Relaxed structures: In0.4375Al0.5625As/InAs on InP(001)

Each layer is strained to the substrate's lattice, and an alloy is one quasirandom cell.

A superlattice of the two layers (Al14As48In34), relaxed in r2SCAN:
96
Lattice="8.3226 0 0 0 8.3226 0 0 0 36.3268" pbc="T T T"
Al 4.176 4.176 0.704
In 8.298 4.176 0.731
Al 4.178 8.307 0.746
In 8.3 8.306 0.74
As 2.191 4.252 2.138
As 6.12 4.159 2.218
As 2.176 8.231 2.178
As 6.14 0.002 2.257
In 2.131 2.097 3.635
Al 6.191 2.098 3.604
Al 2.129 6.223 3.593
Al 6.193 6.224 3.591
As 8.319 6.142 4.886
As 8.207 2.178 5.009
As 4.164 6.239 5.023
As 4.284 2.08 5.148
Al 4.19 4.194 6.433
Al 8.284 4.197 6.417
Al 4.194 8.287 6.434
In 8.282 8.285 6.428
As 2.085 4.164 7.723
As 2.188 0.001 7.818
As 6.227 4.275 7.84
As 6.124 8.215 7.936
In 2.146 2.108 9.359
In 6.186 2.107 9.358
In 2.143 6.218 9.359
Al 6.192 6.221 9.358
As 8.219 6.237 10.713
As 0.004 2.084 10.834
As 4.281 6.22 10.928
As 4.167 2.096 11.047
In 8.281 4.2 12.342
Al 4.198 8.286 12.336
In 8.282 8.282 12.332
Al 4.197 4.193 12.369
As 2.178 8.202 13.739
As 2.172 4.28 13.755
As 6.143 4.164 13.884
As 6.138 8.318 13.867
In 2.117 2.076 15.188
Al 6.207 2.076 15.232
Al 2.116 6.245 15.219
Al 6.208 6.245 15.235
As 0.005 6.246 16.534
As 8.232 2.078 16.615
As 4.158 6.244 16.615
As 4.255 2.078 16.699
In 4.176 4.184 18.235
In 8.307 4.184 18.175
In 4.175 8.299 18.24
In 8.306 8.302 18.18
As 2.064 4.163 19.767
As 6.259 4.181 19.801
As 2.063 8.321 19.77
As 6.258 8.303 19.804
In 2.073 2.081 21.352
In 6.249 2.081 21.358
In 2.073 6.242 21.356
In 6.251 6.241 21.397
As 0.002 2.081 22.944
As 4.159 2.081 22.933
As 4.151 6.242 22.947
As 0.012 6.242 22.96
In 0.003 0.004 24.529
In 4.159 0.004 24.525
In 0.003 4.158 24.528
In 4.159 4.158 24.524
As 2.08 0.002 26.11
As 6.244 0.001 26.106
As 2.08 4.16 26.109
As 6.244 4.161 26.104
In 2.074 2.082 27.688
In 6.25 2.082 27.688
In 2.074 6.242 27.689
In 6.25 6.242 27.689
As 4.161 2.082 29.249
As 0.002 2.083 29.284
As 0.001 6.24 29.289
As 4.162 6.241 29.255
In 4.159 0.004 30.823
In 4.159 4.158 30.828
In 0.005 0.004 30.871
In 0.004 4.159 30.879
As 2.106 0.003 32.433
As 6.218 0.013 32.418
As 6.216 4.149 32.427
As 2.108 4.158 32.442
In 2.133 2.076 34.025
In 6.192 2.077 34.022
In 2.136 6.246 34.015
In 6.193 6.247 33.977
As -0.001 2.077 35.521
As 8.308 6.245 35.483
As 4.163 2.07 35.709
As 4.186 6.252 35.673
